Relaxed structures from a DFT study of N on Se's site in free-standing monolayer GaSe

They can include metastable forms and reference structures, such as a clean host or a free molecule. Learned potentials proposed many of the starting structures, and made any amorphous part.

A slab (Ga72NSe71, charge +2, net moment 1 μB), relaxed in r2SCAN+rVV10:
144
Lattice="22.5035 0 0 -11.2517 19.4886 0 0 0 21" pbc="T T F"
Se 0.001 2.166 8.089
Se 3.774 2.162 8.131
Se 7.505 2.168 8.124
Se 11.253 2.172 8.141
Se 15 2.168 8.122
Se 18.731 2.163 8.132
Se -1.883 5.435 8.131
Se 1.885 5.435 8.132
Se 5.635 5.419 8.111
Se 16.87 5.419 8.11
Se -3.754 8.663 8.122
Se 0.001 8.682 8.092
Se 3.756 8.664 8.124
Se -5.632 11.906 8.142
Se 5.633 11.907 8.141
Se 11.252 15.148 8.109
Se -7.502 15.154 8.124
Se 7.503 15.154 8.123
Se -9.362 18.388 8.131
Se -5.607 18.396 8.092
Se 5.609 18.396 8.092
Se 9.363 18.388 8.133
Se 9.375 5.407 8.174
Se 13.131 5.407 8.174
Se 7.496 8.664 8.171
Se 11.253 8.663 8.206
Se 15.01 8.663 8.17
Se -1.883 11.904 8.16
Se 1.886 11.905 8.157
Se 9.374 11.916 8.169
Se 13.131 11.916 8.169
Se -3.759 15.154 8.16
Se 0.002 15.159 8.198
Se 3.761 15.154 8.154
Se -1.874 18.417 8.155
Se 1.877 18.416 8.152
Ga 1.883 3.252 9.214
Ga 20.622 3.253 9.214
Ga 11.253 19.481 9.214
Ga 7.488 0.009 9.29
Ga 11.255 0.016 9.305
Ga 15.017 0.009 9.29
Ga 9.374 3.23 9.313
Ga 13.133 3.23 9.313
Ga 5.647 3.266 9.284
Ga 16.857 3.266 9.284
Ga 0.001 6.537 9.259
Ga 3.777 6.506 9.284
Ga 7.49 6.491 9.309
Ga 11.254 6.48 9.318
Ga 15.016 6.491 9.308
Ga 18.728 6.505 9.284
Ga -5.609 9.748 9.313
Ga -1.875 9.724 9.29
Ga 1.877 9.726 9.29
Ga 5.611 9.75 9.313
Ga 9.362 9.756 9.319
Ga 13.145 9.756 9.319
Ga -7.491 13.004 9.313
Ga -3.765 12.984 9.305
Ga 0.003 12.97 9.298
Ga 3.767 12.986 9.305
Ga 7.491 13.005 9.313
Ga 11.253 13.006 9.309
Ga 5.643 16.249 9.29
Ga 9.383 16.212 9.285
Ga 13.121 16.214 9.284
Ga -5.643 16.25 9.29
Ga -1.893 16.255 9.298
Ga 1.899 16.255 9.298
Ga -7.465 19.469 9.259
Ga 7.466 19.469 9.259
Ga 7.477 0.013 11.724
Ga 11.255 0.017 11.738
Ga 15.028 0.013 11.724
Ga 0.001 0.299 11.696
Ga -1.616 3.099 11.697
Ga 1.618 3.1 11.696
Ga 9.358 3.229 11.747
Ga 13.149 3.229 11.747
Ga 5.585 3.262 11.713
Ga 16.919 3.262 11.712
Ga 0.001 6.519 11.69
Ga 3.743 6.454 11.713
Ga 7.478 6.485 11.746
Ga 15.027 6.485 11.745
Ga 18.762 6.453 11.712
Ga -5.6 9.735 11.747
Ga -1.873 9.713 11.724
Ga 1.875 9.715 11.724
Ga 5.602 9.737 11.747
Ga -7.497 13.019 11.747
Ga -3.767 12.983 11.738
Ga 0.003 12.966 11.74
Ga 3.769 12.985 11.738
Ga 7.498 13.019 11.747
Ga 11.253 13.02 11.746
Ga -5.652 16.258 11.724
Ga -1.897 16.257 11.74
Ga 1.903 16.257 11.739
Ga 5.652 16.257 11.724
Ga 9.41 16.268 11.712
Ga 13.093 16.269 11.713
Ga -7.481 19.478 11.689
Ga 7.482 19.478 11.69
Ga 11.254 6.477 11.758
Ga 9.359 9.758 11.757
Ga 13.147 9.757 11.757
N 0.001 2.166 12.091
Se 3.635 2.166 12.779
Se 18.869 2.166 12.777
Se -1.817 5.313 12.779
Se 1.818 5.313 12.778
Se 0.002 15.159 12.838
Se -9.434 18.507 12.778
Se 9.436 18.506 12.777
Se 7.45 2.166 12.895
Se 11.253 2.168 12.911
Se 15.056 2.166 12.896
Se 5.601 5.399 12.907
Se 9.363 5.402 12.89
Se 13.143 5.402 12.89
Se 16.904 5.399 12.907
Se -3.725 8.615 12.896
Se 0.001 8.644 12.897
Se 3.726 8.616 12.895
Se 7.485 8.656 12.893
Se 11.253 8.663 12.87
Se 15.02 8.655 12.894
Se -5.629 11.908 12.91
Se -1.882 11.89 12.871
Se 1.885 11.89 12.874
Se 5.63 11.909 12.911
Se 9.375 11.929 12.895
Se 13.13 11.929 12.895
Se -7.528 15.203 12.895
Se -3.771 15.162 12.871
Se 3.773 15.162 12.876
Se 7.529 15.203 12.896
Se 11.252 15.187 12.91
Se -5.64 18.416 12.897
Se -1.887 18.423 12.876
Se 1.89 18.423 12.878
Se 5.642 18.415 12.897

A slab (Ga72NSe71, charge +1), relaxed in r2SCAN+rVV10:
144
Lattice="22.5035 0 0 -11.2517 19.4886 0 0 0 21" pbc="T T F"
Se -0.001 2.165 8.087
Se 3.775 2.161 8.14
Se 7.509 2.166 8.132
Se 14.995 2.166 8.132
Se 18.728 2.161 8.134
Se -1.885 5.437 8.134
Se 1.883 5.437 8.14
Se 5.641 5.422 8.112
Se 16.863 5.422 8.112
Se -3.755 8.667 8.133
Se 0 8.69 8.094
Se 3.755 8.668 8.132
Se -1.878 11.913 8.139
Se 1.877 11.913 8.139
Se 11.252 15.141 8.112
Se -7.498 15.151 8.133
Se -3.749 15.154 8.139
Se 0 15.158 8.141
Se 3.748 15.154 8.139
Se 7.498 15.151 8.133
Se -9.362 18.387 8.135
Se -5.603 18.392 8.094
Se -1.872 18.406 8.139
Se 1.871 18.406 8.139
Se 5.602 18.392 8.095
Se 9.361 18.386 8.134
Se 11.252 2.169 8.155
Se 9.38 5.415 8.157
Se 13.124 5.415 8.157
Se 7.504 8.664 8.157
Se 11.252 8.662 8.161
Se 14.999 8.663 8.157
Se -5.629 11.908 8.155
Se 5.629 11.908 8.155
Se 9.376 11.906 8.157
Se 13.127 11.906 8.157
Ga 1.88 3.251 9.214
Ga 20.62 3.252 9.214
Ga 11.25 19.48 9.216
Ga 11.251 -0.001 9.304
Ga 9.376 3.249 9.311
Ga 13.127 3.249 9.311
Ga 5.654 3.27 9.284
Ga 16.852 3.269 9.284
Ga -0.003 6.547 9.259
Ga 3.783 6.509 9.284
Ga 7.504 6.498 9.308
Ga 11.252 6.498 9.321
Ga 15 6.497 9.308
Ga 18.721 6.507 9.284
Ga -5.626 9.744 9.312
Ga -1.875 9.749 9.29
Ga 1.874 9.749 9.29
Ga 5.627 9.744 9.312
Ga 9.378 9.743 9.321
Ga 13.126 9.743 9.321
Ga -7.502 12.992 9.311
Ga -3.751 12.993 9.305
Ga 0 12.993 9.301
Ga 3.75 12.993 9.304
Ga 7.502 12.992 9.311
Ga 11.252 12.989 9.309
Ga -5.622 16.239 9.29
Ga -1.875 16.24 9.301
Ga 1.874 16.24 9.301
Ga 5.621 16.239 9.289
Ga 9.382 16.207 9.283
Ga 13.121 16.207 9.284
Ga -7.459 19.461 9.26
Ga -3.747 19.486 9.29
Ga 3.747 19.486 9.29
Ga 7.458 19.463 9.259
Ga 7.494 0 11.722
Ga 11.251 0.001 11.735
Ga 15.009 0.001 11.722
Ga -0.002 0.297 11.695
Ga -1.617 3.098 11.693
Ga 1.615 3.098 11.698
Ga 9.361 3.247 11.744
Ga 13.143 3.247 11.745
Ga 5.593 3.267 11.71
Ga 16.913 3.265 11.71
Ga -0.002 6.528 11.688
Ga 3.75 6.457 11.71
Ga 7.493 6.492 11.743
Ga 15.011 6.491 11.742
Ga 18.755 6.456 11.711
Ga -5.617 9.731 11.745
Ga -1.872 9.738 11.723
Ga 1.872 9.737 11.723
Ga 5.617 9.731 11.745
Ga -7.508 13.007 11.745
Ga -3.752 12.992 11.735
Ga 0 12.99 11.733
Ga 3.751 12.992 11.735
Ga 7.508 13.007 11.745
Ga 11.252 13.002 11.743
Ga -5.63 16.246 11.722
Ga -1.878 16.242 11.733
Ga 1.877 16.242 11.733
Ga 5.63 16.247 11.722
Ga 9.409 16.262 11.71
Ga 13.093 16.262 11.71
Ga -7.475 19.471 11.689
Ga 7.474 19.473 11.688
Ga 11.252 6.495 11.753
Ga 9.376 9.745 11.752
Ga 13.128 9.745 11.753
N -0.001 2.165 12.093
Se 3.638 2.165 12.769
Se 18.868 2.165 12.772
Se -1.818 5.314 12.772
Se 1.818 5.316 12.769
Se -9.434 18.504 12.773
Se 9.432 18.503 12.774
Se 7.454 2.164 12.884
Se 11.252 2.166 12.894
Se 15.05 2.164 12.883
Se 5.607 5.403 12.903
Se 9.367 5.41 12.904
Se 13.136 5.41 12.904
Se 16.897 5.402 12.903
Se -3.726 8.62 12.883
Se 3.726 8.621 12.884
Se 0 8.651 12.893
Se 7.494 8.656 12.904
Se 11.252 8.662 12.913
Se 15.01 8.655 12.904
Se -5.627 11.909 12.894
Se -1.876 11.899 12.888
Se 1.876 11.899 12.888
Se 5.626 11.909 12.894
Se 9.378 11.919 12.904
Se 13.126 11.919 12.904
Se -7.524 15.2 12.883
Se -3.76 15.162 12.888
Se 0 15.158 12.891
Se 3.76 15.162 12.888
Se 7.524 15.2 12.883
Se 11.251 15.18 12.903
Se -5.635 18.411 12.892
Se -1.885 18.412 12.888
Se 1.884 18.412 12.888
Se 5.635 18.411 12.891

A slab (Ga72NSe71, net moment 1 μB), relaxed in r2SCAN+rVV10:
144
Lattice="22.5035 0 0 -11.2517 19.4886 0 0 0 21" pbc="T T F"
Se 0 2.165 8.043
Se 3.76 2.163 8.153
Se 7.502 2.167 8.192
Se 11.252 2.168 8.203
Se 15.002 2.167 8.19
Se 18.744 2.163 8.152
Se -1.877 5.424 8.152
Se 1.878 5.424 8.154
Se 5.632 5.417 8.174
Se 9.378 5.414 8.205
Se 13.126 5.414 8.204
Se 16.872 5.417 8.174
Se -3.752 8.662 8.192
Se 0 8.679 8.156
Se 3.753 8.662 8.191
Se 7.503 8.662 8.205
Se 11.252 8.662 8.21
Se 15.002 8.663 8.205
Se -5.628 11.909 8.204
Se -1.877 11.913 8.192
Se 1.877 11.913 8.191
Se 5.629 11.908 8.203
Se 9.377 11.909 8.205
Se 13.128 11.909 8.206
Se -7.501 15.156 8.192
Se -3.749 15.155 8.192
Se 0 15.158 8.195
Se 3.749 15.155 8.191
Se 7.502 15.156 8.191
Se 11.252 15.151 8.175
Se -9.369 18.399 8.155
Se -5.612 18.398 8.157
Se -1.872 18.406 8.191
Se 1.872 18.406 8.19
Se 5.612 18.398 8.155
Se 9.37 18.398 8.152
Ga -0.001 0.033 9.263
Ga -1.846 3.232 9.262
Ga 1.847 3.232 9.263
Ga 5.618 3.252 9.333
Ga 16.886 3.251 9.332
Ga -0.001 6.513 9.307
Ga 3.75 6.488 9.333
Ga 18.755 6.487 9.333
Ga -1.87 9.744 9.342
Ga 1.87 9.744 9.342
Ga -5.624 16.246 9.342
Ga 5.624 16.245 9.341
Ga 9.384 16.246 9.333
Ga 13.12 16.246 9.334
Ga -7.487 19.481 9.308
Ga -3.754 19.485 9.342
Ga 3.754 19.485 9.341
Ga 7.488 19.481 9.306
Ga 11.252 -0.001 9.356
Ga 9.373 3.247 9.361
Ga 13.131 3.247 9.36
Ga 7.496 6.493 9.357
Ga 11.252 6.496 9.367
Ga 15.007 6.494 9.356
Ga -5.622 9.742 9.362
Ga 5.623 9.742 9.361
Ga 9.376 9.745 9.368
Ga 13.128 9.745 9.368
Ga -7.501 12.997 9.362
Ga -3.75 12.993 9.356
Ga 0 12.992 9.353
Ga 3.75 12.993 9.356
Ga 7.502 12.996 9.361
Ga 11.252 12.998 9.357
Ga -1.875 16.241 9.353
Ga 1.876 16.241 9.352
Ga 3.75 0.002 11.737
Ga 18.755 0 11.736
Ga -0.001 0.292 11.72
Ga -1.622 3.102 11.718
Ga 1.622 3.102 11.719
Ga 0 6.495 11.737
Ga 7.488 0 11.774
Ga 11.252 0.001 11.786
Ga 15.016 0 11.773
Ga 5.56 3.249 11.762
Ga 9.358 3.245 11.793
Ga 13.146 3.245 11.793
Ga 16.944 3.248 11.761
Ga -3.717 6.439 11.762
Ga 3.719 6.439 11.762
Ga 7.487 6.488 11.79
Ga 11.252 6.493 11.799
Ga 15.018 6.488 11.789
Ga -5.613 9.73 11.793
Ga -1.867 9.733 11.774
Ga 1.868 9.733 11.774
Ga 5.614 9.73 11.793
Ga 9.374 9.746 11.799
Ga 13.131 9.746 11.799
Ga -7.507 13.01 11.794
Ga -3.751 12.992 11.787
Ga 0 12.989 11.785
Ga 3.751 12.992 11.786
Ga 7.508 13.01 11.793
Ga 11.252 13.009 11.79
Ga -1.879 16.243 11.785
Ga 1.879 16.243 11.784
Ga -9.409 16.297 11.763
Ga -5.632 16.253 11.775
Ga 5.632 16.253 11.773
Ga 9.41 16.297 11.762
N -0.001 2.165 12.167
Se 3.629 2.167 12.858
Se 7.451 2.166 12.926
Se 11.252 2.167 12.944
Se 15.052 2.166 12.925
Se 18.875 2.166 12.856
Se -1.814 5.307 12.857
Se 1.815 5.309 12.856
Se 5.602 5.4 12.94
Se 16.903 5.399 12.939
Se -3.726 8.618 12.926
Se 0 8.64 12.933
Se 3.727 8.618 12.926
Se -5.626 11.909 12.946
Se -1.876 11.899 12.94
Se 1.876 11.899 12.94
Se 5.627 11.909 12.945
Se -7.526 15.2 12.927
Se -3.76 15.163 12.94
Se 0 15.158 12.942
Se 3.76 15.163 12.939
Se 7.527 15.201 12.926
Se 11.252 15.186 12.94
Se -5.644 18.417 12.933
Se -1.884 18.412 12.94
Se 1.884 18.412 12.939
Se 5.644 18.417 12.931
Se -9.437 18.511 12.857
Se 9.437 18.51 12.858
Se 9.367 5.411 12.951
Se 13.137 5.41 12.951
Se 7.494 8.655 12.951
Se 11.252 8.662 12.957
Se 15.01 8.655 12.951
Se 9.379 11.92 12.951
Se 13.125 11.92 12.952

A slab (Ga72NSe71, charge +1), relaxed in HSE06:
144
Lattice="22.6561 0 0 -11.328 19.6207 0 0 0 21" pbc="T T F"
Se 0 2.18 8.087
Se 3.801 2.176 8.123
Se 7.56 2.181 8.124
Se 11.328 2.184 8.144
Se 15.096 2.181 8.121
Se 18.856 2.175 8.116
Se -1.897 5.473 8.116
Se 1.897 5.474 8.122
Se 5.68 5.459 8.102
Se 9.444 5.452 8.148
Se 13.212 5.452 8.146
Se 16.976 5.459 8.1
Se -3.781 8.727 8.121
Se 0 8.748 8.082
Se 3.781 8.727 8.123
Se 7.556 8.722 8.148
Se 15.1 8.722 8.146
Se -5.668 11.988 8.144
Se -1.89 11.995 8.128
Se 1.89 11.994 8.129
Se 5.668 11.988 8.144
Se 9.44 11.986 8.147
Se 13.216 11.986 8.147
Se 11.328 15.242 8.101
Se -7.549 15.253 8.123
Se -3.774 15.257 8.129
Se 0 15.261 8.132
Se 3.774 15.257 8.128
Se 7.549 15.253 8.122
Se -9.424 18.511 8.12
Se -5.641 18.517 8.085
Se -1.884 18.531 8.13
Se 1.883 18.53 8.128
Se 5.64 18.517 8.083
Se 9.424 18.511 8.118
Se 11.328 8.72 8.152
Ga 1.899 3.277 9.187
Ga 20.754 3.278 9.188
Ga -0.002 6.591 9.239
Ga -7.509 19.594 9.242
Ga 7.508 19.596 9.239
Ga 11.327 19.605 9.189
Ga 11.328 0 9.289
Ga 5.693 3.293 9.266
Ga 9.441 3.272 9.296
Ga 13.216 3.272 9.294
Ga 16.966 3.291 9.263
Ga 7.557 6.543 9.293
Ga 11.329 6.543 9.306
Ga 15.1 6.543 9.291
Ga 3.81 6.553 9.265
Ga 18.848 6.552 9.262
Ga -5.666 9.81 9.294
Ga -1.887 9.816 9.271
Ga 1.887 9.816 9.272
Ga 5.666 9.81 9.296
Ga 9.443 9.809 9.306
Ga 13.214 9.809 9.305
Ga -7.553 13.079 9.295
Ga -3.776 13.08 9.289
Ga 0 13.082 9.285
Ga 3.776 13.081 9.288
Ga 7.553 13.079 9.295
Ga 11.328 13.075 9.292
Ga -5.659 16.348 9.273
Ga -1.887 16.35 9.285
Ga 1.887 16.35 9.285
Ga 5.659 16.349 9.272
Ga 9.446 16.316 9.264
Ga 13.211 16.316 9.265
Ga -3.772 19.617 9.274
Ga 3.772 19.618 9.271
Ga 7.545 0.001 11.732
Ga 11.328 0.002 11.745
Ga 15.111 0 11.729
Ga -0.001 0.308 11.711
Ga -1.622 3.116 11.708
Ga 1.62 3.116 11.714
Ga 5.63 3.289 11.717
Ga 17.028 3.288 11.713
Ga 3.776 6.501 11.716
Ga 18.882 6.5 11.713
Ga -0.002 6.571 11.69
Ga -1.885 9.804 11.729
Ga 1.885 9.804 11.73
Ga -3.777 13.08 11.744
Ga 0 13.078 11.742
Ga 3.777 13.08 11.744
Ga -5.668 16.356 11.731
Ga -1.89 16.352 11.742
Ga 1.89 16.352 11.742
Ga 5.668 16.357 11.73
Ga 9.474 16.372 11.715
Ga 13.182 16.372 11.715
Ga -7.526 19.605 11.694
Ga 7.526 19.606 11.691
Ga 9.425 3.27 11.755
Ga 13.231 3.27 11.753
Ga 7.546 6.536 11.753
Ga 11.328 6.54 11.763
Ga 15.111 6.536 11.75
Ga -5.656 9.797 11.753
Ga 5.657 9.798 11.754
Ga 9.44 9.811 11.763
Ga 13.216 9.81 11.762
Ga -7.559 13.093 11.754
Ga 7.56 13.094 11.754
Ga 11.328 13.088 11.752
N -0.001 2.18 12.088
Se 3.657 2.18 12.769
Se 18.999 2.179 12.77
Se -1.828 5.347 12.768
Se 1.828 5.348 12.767
Se -9.5 18.634 12.77
Se 9.498 18.634 12.77
Se 7.503 2.179 12.884
Se 11.329 2.181 12.898
Se 15.154 2.179 12.881
Se 5.643 5.439 12.904
Se 9.431 5.447 12.909
Se 13.226 5.447 12.907
Se 17.013 5.438 12.9
Se -3.751 8.677 12.881
Se 0 8.707 12.89
Se 3.751 8.678 12.884
Se 7.545 8.714 12.909
Se 11.328 8.72 12.918
Se 15.112 8.714 12.907
Se -5.665 11.99 12.897
Se -1.889 11.979 12.89
Se 1.889 11.979 12.89
Se 5.665 11.99 12.898
Se 9.442 12 12.908
Se 13.214 12 12.908
Se -7.576 15.303 12.883
Se -3.786 15.265 12.891
Se 0 15.26 12.894
Se 3.786 15.266 12.89
Se 7.576 15.304 12.883
Se 11.328 15.285 12.902
Se -5.676 18.537 12.892
Se -1.897 18.537 12.891
Se 1.898 18.537 12.891
Se 5.676 18.538 12.89

A slab (Ga72NSe71, net moment 1 μB), relaxed in HSE06:
144
Lattice="22.6561 0 0 -11.328 19.6207 0 0 0 21" pbc="T T F"
Se -0.002 2.179 8.023
Se 3.782 2.177 8.158
Se 7.551 2.181 8.199
Se 11.326 2.183 8.212
Se 15.102 2.181 8.199
Se 18.871 2.178 8.158
Se -1.89 5.458 8.156
Se 1.888 5.457 8.158
Se 5.668 5.453 8.186
Se 9.44 5.451 8.214
Se 13.214 5.451 8.214
Se 16.986 5.452 8.187
Se -3.779 8.718 8.2
Se -0.001 8.735 8.165
Se 3.776 8.718 8.199
Se 7.553 8.72 8.214
Se 11.327 8.72 8.22
Se 15.102 8.72 8.214
Se -5.668 11.988 8.212
Se -1.891 11.992 8.197
Se 1.889 11.993 8.197
Se 5.666 11.988 8.212
Se 9.439 11.989 8.214
Se 13.215 11.988 8.214
Se -7.555 15.259 8.2
Se -3.776 15.257 8.197
Se -0.001 15.26 8.201
Se 3.774 15.258 8.198
Se 7.552 15.258 8.199
Se 11.326 15.255 8.187
Se -9.434 18.525 8.156
Se -5.652 18.523 8.165
Se -1.885 18.53 8.197
Se 1.884 18.53 8.198
Se 5.651 18.523 8.165
Se 9.434 18.524 8.157
Ga 0 0.042 9.253
Ga -1.851 3.25 9.253
Ga 1.847 3.247 9.253
Ga 5.651 3.271 9.334
Ga 17.001 3.27 9.336
Ga 3.77 6.529 9.334
Ga 18.884 6.528 9.335
Ga -0.001 6.552 9.307
Ga -1.884 9.809 9.342
Ga 1.882 9.809 9.342
Ga -5.664 16.355 9.342
Ga 5.662 16.355 9.342
Ga 9.444 16.359 9.336
Ga 13.208 16.36 9.334
Ga -7.543 19.614 9.307
Ga -3.78 19.617 9.342
Ga 3.779 19.617 9.342
Ga 7.543 19.615 9.307
Ga 11.327 -0.002 9.355
Ga 9.434 3.268 9.362
Ga 13.219 3.268 9.362
Ga 7.547 6.537 9.36
Ga 11.327 6.538 9.37
Ga 15.108 6.537 9.36
Ga -5.662 9.807 9.363
Ga 5.659 9.806 9.362
Ga 9.438 9.811 9.37
Ga 13.216 9.81 9.37
Ga -7.554 13.084 9.363
Ga -3.776 13.08 9.355
Ga -0.001 13.079 9.352
Ga 3.774 13.081 9.355
Ga 7.551 13.084 9.363
Ga 11.327 13.086 9.36
Ga -1.89 16.35 9.352
Ga 1.887 16.35 9.352
Ga 0 0.29 11.736
Ga -1.638 3.125 11.736
Ga 1.639 3.126 11.737
Ga 3.77 0.003 11.76
Ga 7.537 -0.001 11.799
Ga 11.328 -0.001 11.811
Ga 15.117 -0.001 11.799
Ga 18.887 0.004 11.76
Ga 5.597 3.268 11.788
Ga 9.42 3.266 11.819
Ga 13.233 3.266 11.819
Ga 17.056 3.266 11.79
Ga -3.742 6.482 11.789
Ga -0.001 6.533 11.76
Ga 3.741 6.483 11.788
Ga 7.536 6.531 11.817
Ga 11.327 6.536 11.826
Ga 15.118 6.531 11.817
Ga -5.653 9.795 11.819
Ga -1.882 9.798 11.798
Ga 1.88 9.798 11.798
Ga 5.651 9.795 11.819
Ga 9.436 9.812 11.827
Ga 13.218 9.812 11.827
Ga -7.56 13.098 11.819
Ga -3.777 13.08 11.811
Ga -0.001 13.076 11.808
Ga 3.775 13.08 11.811
Ga 7.557 13.098 11.82
Ga 11.327 13.097 11.817
Ga -9.474 16.409 11.788
Ga -5.672 16.362 11.799
Ga -1.893 16.352 11.808
Ga 1.89 16.352 11.808
Ga 5.67 16.363 11.799
Ga 9.469 16.408 11.79
N 0 2.181 12.173
Se 3.649 2.18 12.877
Se 7.5 2.18 12.946
Se 15.152 2.18 12.947
Se 19.006 2.181 12.877
Se -1.827 5.339 12.877
Se 1.825 5.34 12.877
Se -3.752 8.675 12.945
Se -0.001 8.695 12.948
Se 3.75 8.676 12.946
Se -7.579 15.304 12.945
Se 7.576 15.303 12.947
Se -5.686 18.542 12.948
Se 5.685 18.543 12.947
Se -9.505 18.64 12.877
Se 9.504 18.639 12.876
Se 11.326 2.18 12.963
Se 5.637 5.434 12.958
Se 9.429 5.446 12.972
Se 13.225 5.446 12.972
Se 17.018 5.434 12.958
Se 7.543 8.713 12.972
Se 11.327 8.72 12.977
Se 15.111 8.713 12.972
Se -5.665 11.99 12.963
Se -1.889 11.979 12.957
Se 1.887 11.98 12.957
Se 5.663 11.989 12.963
Se 9.441 12.001 12.972
Se 13.213 12 12.972
Se -3.787 15.265 12.957
Se -0.001 15.26 12.959
Se 3.784 15.266 12.957
Se 11.327 15.291 12.957
Se -1.898 18.535 12.957
Se 1.896 18.535 12.957

A slab (Ga72NSe71, charge -1), relaxed in r2SCAN+rVV10:
144
Lattice="22.5035 0 0 -11.2517 19.4886 0 0 0 21" pbc="T T F"
Se 0.001 2.165 8.042
Se 3.751 2.163 8.145
Se 18.754 2.162 8.147
Se -1.871 5.415 8.146
Se 1.873 5.416 8.147
Se -9.374 18.408 8.148
Se 9.374 18.407 8.145
Se 7.499 2.168 8.202
Se 11.252 2.169 8.211
Se 15.005 2.168 8.202
Se 5.625 5.412 8.192
Se 9.377 5.414 8.213
Se 13.129 5.414 8.214
Se 16.881 5.412 8.193
Se -3.75 8.658 8.203
Se 0.001 8.672 8.174
Se 3.752 8.659 8.2
Se 7.501 8.661 8.213
Se 11.253 8.662 8.22
Se 15.004 8.661 8.214
Se -5.628 11.909 8.211
Se -1.876 11.913 8.199
Se 1.877 11.913 8.199
Se 5.629 11.909 8.21
Se 9.378 11.911 8.213
Se 13.127 11.911 8.214
Se -7.503 15.159 8.202
Se -3.748 15.156 8.199
Se 0 15.158 8.203
Se 3.75 15.156 8.198
Se 7.505 15.159 8.202
Se 11.252 15.161 8.194
Se -5.617 18.402 8.175
Se -1.872 18.406 8.199
Se 1.873 18.406 8.198
Se 5.618 18.402 8.175
Ga -0.002 0.047 9.319
Ga 3.742 0.007 9.321
Ga 18.763 0.005 9.32
Ga -1.833 3.225 9.318
Ga 1.836 3.225 9.319
Ga 5.592 3.235 9.342
Ga 16.913 3.235 9.343
Ga -3.721 6.472 9.343
Ga 0 6.487 9.321
Ga 3.724 6.474 9.342
Ga 1.869 9.739 9.35
Ga -9.381 16.277 9.343
Ga 9.383 16.277 9.343
Ga 11.252 -0.001 9.361
Ga 9.368 3.243 9.368
Ga 13.136 3.244 9.368
Ga 7.488 6.488 9.364
Ga 11.253 6.492 9.373
Ga 15.017 6.488 9.365
Ga -5.616 9.74 9.368
Ga -1.867 9.739 9.35
Ga 5.618 9.74 9.367
Ga 9.373 9.747 9.373
Ga 13.131 9.747 9.374
Ga -7.5 13.003 9.368
Ga -3.749 12.994 9.362
Ga 0 12.99 9.358
Ga 3.75 12.994 9.361
Ga 7.502 13.002 9.368
Ga 11.252 13.009 9.365
Ga -5.627 16.25 9.351
Ga -1.877 16.242 9.359
Ga 1.878 16.242 9.358
Ga 5.628 16.25 9.35
Ga -3.759 19.486 9.35
Ga 3.759 19.486 9.35
Ga -1.568 3.07 11.75
Ga 3.728 0.016 11.756
Ga 7.484 0 11.781
Ga 11.252 0 11.792
Ga 15.02 0 11.781
Ga 18.777 0.012 11.756
Ga -0.002 0.355 11.751
Ga 1.564 3.068 11.75
Ga 5.531 3.231 11.774
Ga 9.353 3.241 11.799
Ga 13.151 3.241 11.799
Ga 16.973 3.23 11.774
Ga -3.687 6.423 11.775
Ga 3.689 6.424 11.773
Ga 0 6.47 11.756
Ga 7.477 6.482 11.795
Ga 11.253 6.489 11.805
Ga 15.028 6.482 11.796
Ga -5.607 9.728 11.799
Ga -1.865 9.73 11.781
Ga 1.866 9.729 11.781
Ga 5.608 9.728 11.798
Ga 9.371 9.748 11.805
Ga 13.134 9.748 11.805
Ga -7.506 13.017 11.8
Ga -3.75 12.994 11.793
Ga 0 12.987 11.79
Ga 3.751 12.993 11.792
Ga 7.507 13.016 11.799
Ga 11.252 13.021 11.796
Ga -1.88 16.244 11.791
Ga 1.881 16.244 11.791
Ga -9.407 16.331 11.775
Ga -5.634 16.257 11.782
Ga 5.635 16.257 11.781
Ga 9.409 16.331 11.775
N -0.002 2.164 12.327
Se 3.631 2.165 12.894
Se 7.451 2.167 12.93
Se 11.252 2.166 12.948
Se 15.052 2.167 12.93
Se 18.873 2.163 12.893
Se -1.813 5.31 12.894
Se 1.815 5.312 12.891
Se 5.596 5.396 12.937
Se 16.91 5.396 12.938
Se -3.726 8.618 12.93
Se 0 8.642 12.934
Se 3.727 8.618 12.93
Se -5.625 11.91 12.949
Se -1.876 11.902 12.945
Se 1.877 11.901 12.944
Se 5.627 11.909 12.948
Se -7.526 15.2 12.931
Se -3.758 15.162 12.945
Se 0.001 15.158 12.945
Se 3.759 15.162 12.944
Se 7.527 15.2 12.93
Se 11.252 15.194 12.938
Se -5.643 18.417 12.933
Se -1.882 18.412 12.945
Se 1.883 18.411 12.945
Se 5.643 18.417 12.933
Se -9.434 18.511 12.892
Se 9.434 18.509 12.895
Se 9.366 5.41 12.954
Se 13.139 5.41 12.955
Se 7.492 8.654 12.954
Se 11.252 8.662 12.958
Se 15.012 8.654 12.955
Se 9.379 11.922 12.955
Se 13.126 11.922 12.955
